Relaxed structures: amorphous Ge31S50Se19

A learned potential made each cell by melting and quenching, and DFT then relaxed it at 0 K.

A cell of the glass, with its volume free (Ge31S50Se19), relaxed in r2SCAN+rVV10:
100
Lattice="14.3249 0 0 0 14.3249 0 0 0 14.3249" pbc="T T T"
S 1.257 3.122 0.005
Ge 1.839 6.516 0.104
S 3.757 10.519 0.057
S 9.72 9.849 0.218
S 0.288 11.275 0.565
S 6.912 12.286 0.89
Se 11.284 13.296 0.921
Se 10.759 2.928 0.981
Ge 8.604 3.959 1.192
S 6.685 8.568 1.15
S 3.758 6.982 1.271
Ge 4.529 9.061 1.537
Ge 7.929 10.411 1.5
Se 0.321 5.926 1.793
Se 1.055 9.664 1.826
Ge 13.047 12.093 1.951
S 3.852 3.795 2.077
Ge 1.583 3.907 2.118
Se 1.531 14.069 2.122
S 9.137 5.84 2.321
S 7.296 3.011 2.753
S 10.862 2.24 3.052
S 12.292 10.355 3.117
S 3.089 12.887 3.169
S 13.999 13.736 3.222
Ge 2.306 10.809 3.494
S 4.228 9.661 3.695
Se 8.645 10.241 3.779
Se 0.837 2.591 3.933
Ge 7.835 4.88 3.866
Ge 4.357 4.684 4.038
S 6.052 6.143 4.26
Se 8.45 14.302 4.287
Se 12.536 5.648 4.37
S 4.563 1.263 4.495
Se 2.565 6.16 4.53
Ge 10.987 3.861 4.627
Ge 13.119 10.884 5.109
Ge 8.069 12.103 5.098
Ge 6.334 0.184 5.379
Ge 13.88 3.969 5.407
S 4.785 3.047 5.53
S 5.866 12.338 5.533
Se 1.114 10.587 5.568
S 9.069 4.425 5.669
S 12.142 12.843 5.679
S 12.192 2.628 6.064
S 12.029 9.577 6.574
Ge 2.365 5.746 6.824
Ge 11.099 11.532 7.162
S 8.866 11.638 7.168
S 6.811 1.165 7.344
S 0.603 4.458 7.332
S 4.311 5.121 7.762
S 2.172 7.741 7.825
Se 3.111 1.448 7.93
Se 13.894 0.494 8.228
Ge 5.172 0.613 8.747
Ge 4.018 7.037 8.877
S 5.131 12.72 8.991
S 5.785 8.37 9.084
S 11.904 12.257 9.136
S 11.725 3.212 9.296
Se 10.793 6.485 9.344
S 9.089 0.531 9.537
Ge 1.531 0.768 9.512
S 13.588 9.067 9.986
Ge 13.073 1.668 10.117
S 8.036 4.116 10.075
S 9.856 9.767 10.272
Ge 11.93 10.508 10.501
S 5.571 1.733 10.622
Ge 7.802 1.971 10.688
Ge 11.837 4.897 10.708
Se 3.1 10.257 10.831
Ge 3.864 12.486 10.804
S 1.789 13.299 10.8
S 0.722 2.346 10.918
S 3.095 6.656 10.872
Ge 5.139 9.092 11.137
S 13.943 5.506 11.167
Ge 10.214 7.801 11.196
Ge 10.012 0.204 11.55
Ge 13.59 7.644 11.742
S 12.202 0.527 11.859
S 6.76 10.331 12.02
Ge 8.614 4.917 12.066
Se 8.198 7.223 12.194
S 9.214 12.538 12.18
Se 4.744 7.038 12.273
S 12.53 11.196 12.532
S 10.74 4.46 12.624
S 8.657 1.569 12.706
S 4.817 13.339 12.657
S 11.694 7.814 12.875
Se 1.057 8.362 13.131
S 2.435 4.531 13.417
Ge 5.6 11.485 13.573
Ge 10.641 11.693 13.629
Se 7.074 4.241 13.744

A cell of the glass, with its volume free (Ge31S50Se19), relaxed in r2SCAN+rVV10:
100
Lattice="14.3686 0 0 0 14.3686 0 0 0 14.3686" pbc="T T T"
Ge 11.884 6.218 0.022
S 1.457 14.017 0.01
Se 13.694 7.681 0.311
S 10.752 10.762 0.481
Ge 3.43 0.38 0.654
Se 9.044 14.034 0.708
S 12.725 0.54 0.832
S 3.566 2.607 0.882
S 12.066 4.16 0.877
S 10.109 7.248 0.905
S 6.705 6.227 1.442
S 14.261 11.613 1.607
Ge 0.082 13.834 1.767
Se 7.022 2.588 2.022
Ge 10.914 0.125 2.073
Ge 12.136 11.276 2.143
S 2.075 4.954 2.394
Ge 4.82 2.044 2.643
Ge 13.627 8.221 2.64
S 4.387 14.187 2.584
S 1.433 8.854 2.733
S 8.153 8.889 3.144
S 10.449 1.943 3.277
Ge 7.784 6.681 3.349
S 12.056 9.511 3.503
S 11.336 12.837 3.503
Ge 1.564 6.811 3.576
Se 7.598 13.684 3.615
Se 0.869 0.569 3.706
Ge 8.28 1.597 3.759
S 9.552 5.359 3.787
S 13.75 6.543 4.087
Ge 2.801 4.449 4.442
S 4.409 2.95 4.66
S 8.72 9.501 5.025
S 6.513 5.999 5.053
S 3.206 6.574 5.07
Se 3.022 11.607 5.258
Ge 8.285 4.698 5.512
S 8.37 12.697 5.516
Ge 1.521 13.447 5.471
S 0.956 3.878 5.627
S 7.362 10.954 5.605
S 7.924 2.492 5.774
S 14.04 12.486 6.221
S 11.008 0.313 6.398
Se 2.848 0.557 6.757
Ge 12.95 14.078 7.307
Se 4.721 9.262 7.398
S 9.204 5.285 7.461
S 13.82 1.719 7.638
Ge 3.284 11.123 7.603
Ge 1.054 4.708 7.705
Se 5.276 5.14 7.875
S 1.818 6.765 8.137
S 7.037 13.643 8.403
Ge 1.446 1.271 8.498
S 13.346 5.039 8.5
Ge 10.276 14.222 8.461
Ge 7.393 5.889 8.625
S 12.944 8.789 8.657
Se 8.807 12.397 8.681
S 7.726 8.092 8.789
S 1.383 10.889 8.774
S 4.236 12.61 8.979
S 2.209 3.312 9.074
Ge 14.203 7.007 9.148
S 9.375 1.773 9.174
Se 12.238 13.29 9.413
S 5.411 1.796 9.485
Ge 5.783 8.957 9.519
Ge 7.434 0.919 9.873
Ge 5.46 3.98 9.967
Ge 2.395 12.344 10.15
Se 1.331 0.065 10.565
S 7.456 4.753 10.57
S 4.465 7.541 10.584
Ge 12.995 9.134 10.884
Se 6.465 10.709 10.977
S 0.02 7.441 11.341
Se 3.779 4.448 11.647
Se 10.74 9.169 11.579
S 10.123 12.658 11.766
Se 13.721 11.062 12.116
S 2.606 11.261 12.101
Se 7.524 0.743 12.217
Se 11.406 1.793 12.278
S 11.499 5.57 12.274
Ge 5.466 7.411 12.584
Se 7.823 7.717 12.608
Ge 4.726 10.784 12.61
Ge 11.429 11.118 12.757
Ge 9.737 0.197 12.878
S 4.982 5.306 13.273
S 4.71 14.098 13.281
Ge 10.81 3.766 13.42
S 8.622 3.993 13.819
S 4.547 8.977 13.916
S 5.517 12.374 14.028
Ge 8.392 6.182 14.33

A cell of the glass, with its volume free (Ge31S50Se19), relaxed in r2SCAN+rVV10:
100
Lattice="14.3562 0 0 0 14.3562 0 0 0 14.3562" pbc="T T T"
Ge 3.51 9.361 0.122
Se 11.177 8.687 0.309
Se 6.384 13.027 0.34
S 5.727 9.095 0.39
S 12.811 3.541 0.621
Ge 3.114 5.865 0.558
Se 7.575 2.517 0.727
S 2.799 11.389 0.799
Ge 5.288 3.049 0.85
Ge 14.102 5.318 0.927
Ge 13.618 11.727 1.342
Se 5.23 5.347 1.394
S 2.497 7.842 1.401
S 1.709 4.424 1.52
Se 9.726 5.421 1.74
S 11.408 11.68 1.844
Ge 11.336 7.167 2.119
S 14.164 9.794 2.34
Se 7.535 13.742 2.313
S 4.27 1.796 2.393
Se 0.112 13.588 2.545
Ge 5.86 9.583 2.568
Se 13.434 6.423 2.891
S 7.936 10.207 3.162
S 4.793 11.449 3.247
Ge 12.206 10.197 3.353
Ge 5.906 0.919 3.587
S 10.873 14.333 3.787
S 5.319 7.877 3.93
S 10.873 8.487 3.893
Ge 6.84 12.004 3.932
S 7.625 2.291 4.161
Ge 12.861 13.363 4.277
S 6.719 4.088 4.409
S 11.525 3.438 4.936
S 5.011 14.123 5.119
S 12.606 11.343 5.225
Ge 11.453 1.27 5.492
S 2.252 7.335 5.643
S 5.46 8.994 5.638
S 13.47 0.384 5.93
S 1.996 10.918 5.856
S 7.527 12.906 5.872
S 3.256 3.767 5.993
S 9.396 12 6.244
Ge 5.486 3.897 6.295
Ge 3.324 9.173 6.329
Ge 3.304 5.809 6.899
S 0.039 3.806 6.976
Ge 12.157 3.993 6.988
S 5.533 5.996 7.063
S 10.104 1.248 7.27
Se 6.341 2.025 7.497
S 11.565 5.994 7.851
S 13.367 6.973 7.976
Ge 2.266 11.359 8.034
S 7.438 9.781 8.327
Ge 9.099 11.267 8.339
S 11.255 2.495 8.449
S 2.89 13.474 8.375
S 3.642 9.647 8.493
Ge 0.256 5.24 8.668
S 11.089 10.33 8.78
Se 2.41 6.048 9.087
S 8.341 5.086 9.25
Ge 6.96 3.298 9.354
Se 0.466 11.294 9.6
Se 8.672 13.213 9.647
Se 13.929 0.533 9.923
Ge 1.43 13.414 10.093
S 5.213 4.363 10.232
S 2.704 2.603 10.277
S 13.691 4.32 10.488
Ge 7.385 9.195 10.469
S 5.758 7.705 10.677
Ge 6.835 5.765 10.769
Ge 0.55 2.46 10.852
Ge 10.811 9.651 10.882
Se 7.607 1.731 11
S 9.204 8.118 11.142
S 12.751 8.643 11.279
S 6.666 10.796 11.836
Ge 8.388 12.187 11.777
Se 2.736 13.461 12.086
Se 2.716 9.477 12.244
Ge 2.884 3.299 12.415
S 11.103 5.674 12.391
Se 3.086 5.682 12.543
Se 10.486 11.358 12.497
Ge 8.05 3.175 12.843
S 7.537 5.352 12.848
S 0.907 2.496 13.067
Ge 12.301 7.39 13.075
Ge 1.854 11.535 13.128
S 4.634 2.225 13.24
S 10.204 2.651 13.183
S 7.787 13.846 13.21
Se 13.851 11.77 13.342
S 0.004 6.716 13.559
Ge 10.931 4.46 14.246

A cell of the glass, with its volume free (Ge31S50Se19), relaxed in r2SCAN+rVV10:
100
Lattice="14.4237 0 0 0 14.4237 0 0 0 14.4237" pbc="T T T"
Se 8.696 3.016 0.244
Se 13.539 6.835 0.205
S 5.476 8.969 0.238
Ge 4.002 14.382 0.228
S 2.021 0.938 0.742
Se 4.426 12.102 0.686
Ge 3.608 7.834 0.792
S 5.519 1.255 1.233
Se 7.413 4.724 1.224
S 7.861 13.155 1.231
S 10.847 10.885 1.419
S 4.125 5.838 1.585
S 13.206 8.426 1.755
S 2.452 9.201 2.109
Se 11.28 5.384 2.348
Ge 9.138 11.81 2.468
S 12.192 1.604 2.784
Ge 0.673 8.113 2.885
S 0.874 5.91 3.226
Se 13.463 12.511 3.155
Ge 8.221 4.849 3.467
S 2.571 12.774 3.465
Ge 3.081 5.828 3.565
Se 7.876 10.108 3.596
Ge 11.272 3.43 3.684
S 9.833 6.402 3.678
S 9.881 13.422 3.793
Se 6.049 13.569 3.951
S 9.134 2.941 4.169
S 3.472 3.78 4.364
Ge 0.738 13.306 4.586
S 6.587 5.819 4.684
S 0.828 1.118 4.781
Ge 13.063 1.461 4.845
S 0.319 9.172 4.811
Ge 11.73 12.698 4.78
Se 3.874 7.53 4.991
Ge 6.774 11.611 5.065
Ge 4.079 12.933 5.088
S 12.532 3.498 5.558
Ge 5.308 4.194 5.571
Se 6.383 2.114 5.651
S 4.775 10.924 5.829
Se 11.697 10.627 5.865
Ge 1.812 8.058 6.042
S 12.217 14.313 6.213
S 8.809 8.457 6.349
S 0.767 12.209 6.532
Se 3.736 0.142 6.782
Se 8.113 12.299 6.886
Ge 9.593 10.478 6.983
S 0.955 6.281 7.088
S 9.639 1.569 7.245
Ge 7.752 2.724 7.494
S 4.736 4.602 7.688
S 8.394 4.879 7.713
S 2.224 9.329 7.849
Ge 1.73 13.79 7.76
S 5.935 7.952 7.88
S 9.771 7.75 8.077
S 0.342 1.064 8.299
Ge 6.495 5.821 8.377
Ge 1.544 7.479 8.887
Se 9.669 9.675 9.23
Ge 9.21 0.947 9.343
S 7.165 1.851 9.484
S 13.972 4.229 9.456
Ge 5.009 7.718 9.901
Se 2.016 12.916 9.936
S 9.34 13.18 9.905
S 3.115 6.539 10.121
S 14.194 7.919 10.186
Ge 0.172 14.403 10.252
S 2.88 3.062 10.502
Se 12.948 12.743 10.489
S 6.395 6.09 10.601
S 10.842 1.659 10.71
Se 5.063 9.881 10.829
Ge 13.7 5.888 10.942
Ge 0.755 3.291 11.104
Ge 11.034 13.918 11.206
S 11.56 6.105 11.573
S 14.371 1.388 11.966
Se 3.846 0.026 12.296
Se 7.379 0.079 12.389
Ge 3.67 2.333 12.468
S 5.679 3.312 12.626
S 0.518 4.963 12.578
S 12.013 9.769 12.712
S 8.417 10.921 12.911
Ge 4.119 9.504 12.951
Ge 11.773 7.596 13.214
S 2.744 7.754 13.151
S 10.924 13.503 13.414
S 3.01 11.373 13.546
Ge 8.746 13.039 13.628
Ge 6.781 1.834 13.91
Ge 10.14 9.945 13.922
S 9.759 7.754 14.194
S 2.5 2.779 14.397

A cell of the glass, with its volume free (Ge31S50Se19), relaxed in r2SCAN+rVV10:
100
Lattice="14.1143 0 0 0 14.1143 0 0 0 14.1143" pbc="T T T"
Ge 2.282 11.429 0.02
S 6.799 0.443 0.089
S 0.101 7.478 0.124
Ge 1.04 5.459 0.275
Se 2.353 1.226 0.466
S 4.031 12.695 0.49
S 5.068 3.633 1.077
Ge 12.172 7.304 1.054
S 0.464 11.442 1.309
Ge 0.806 2.704 1.49
Ge 3.841 8.877 1.656
S 4.764 6.85 1.817
S 11.911 9.361 1.961
Ge 7.162 0.16 2.273
S 11.652 5.665 2.332
Se 1.868 4.651 2.352
Se 5.509 10.242 2.682
Ge 4.297 12.267 2.661
S 10.495 13.574 2.734
Se 8.598 12.437 2.805
S 0.185 1.122 2.953
S 8.016 2.081 2.983
Se 9.435 6.885 3.17
Se 2.063 8.532 3.208
Ge 1.223 10.719 3.303
S 5.354 14.002 3.545
S 11.192 2.902 3.719
S 7.608 8.306 3.71
Ge 11.046 8.465 3.82
Ge 9.807 1.183 3.983
S 2.591 12.291 4.08
Ge 13.115 2.157 4.508
Se 6.877 5.061 4.815
S 12.698 7.292 4.801
S 13.744 10.901 4.86
S 14.112 4.01 5.221
S 10.282 10.073 5.199
Ge 8.276 9.133 5.617
Se 8.862 4.296 5.799
S 2.531 1.171 5.872
Ge 13.663 8.918 5.92
S 9.21 0.488 6.015
S 12.909 0.645 6.126
S 5.936 2.113 6.17
S 3.232 4.666 6.289
S 4.914 7.784 6.409
S 6.959 10.788 6.419
Ge 1.623 3.123 6.471
S 1.599 8.156 6.478
Ge 6.657 6.44 6.706
Ge 8.087 2.271 6.804
S 8.544 7.527 7.18
Ge 4.888 3.646 7.439
Ge 5.552 9.525 7.634
S 5.287 13.583 7.696
Se 11.282 3.842 7.813
Ge 3.45 0.728 7.874
Ge 12.789 1.969 7.917
S 3.532 10.405 7.941
S 1.11 6.828 7.967
Se 12.556 9.491 7.953
S 0.657 2.869 8.488
S 6.198 5.105 8.467
Ge 4.074 12.253 9.017
Se 8.249 1.801 9.147
S 3.882 2.546 9.094
S 2.212 13.471 9.122
Ge 13.809 7.987 9.228
Se 12.058 0.254 9.407
S 6.336 8.891 9.647
Ge 9.962 3.329 9.743
Se 8.549 12.026 9.788
S 9.95 8.684 10.334
Se 12.731 6.255 10.442
S 9.028 5.282 10.451
Ge 6.732 10.802 10.74
S 0.68 9.179 10.954
Ge 10.003 10.761 11.148
Se 12.271 11.495 11.054
S 4.919 12.047 11.07
S 0.789 1.716 11.316
Ge 12.692 1.385 11.4
Se 6.142 2.791 11.636
S 11.235 3.07 11.595
Ge 11.479 7.8 11.657
Ge 7.595 4.622 12.05
S 13.169 9.668 12.055
S 1.534 12.398 12.267
Se 6.206 6.502 12.508
S 7.271 9.995 12.786
S 2.741 5.61 12.909
Ge 0.834 0.303 13.036
Se 9.149 11.016 13.334
S 12.704 0.265 13.35
S 10.57 7.198 13.52
S 3.102 9.372 13.708
Ge 6.645 2.648 13.935
S 8.526 3.871 13.952
Se 13.493 3.792 14.055
Ge 4.665 5.565 14.079
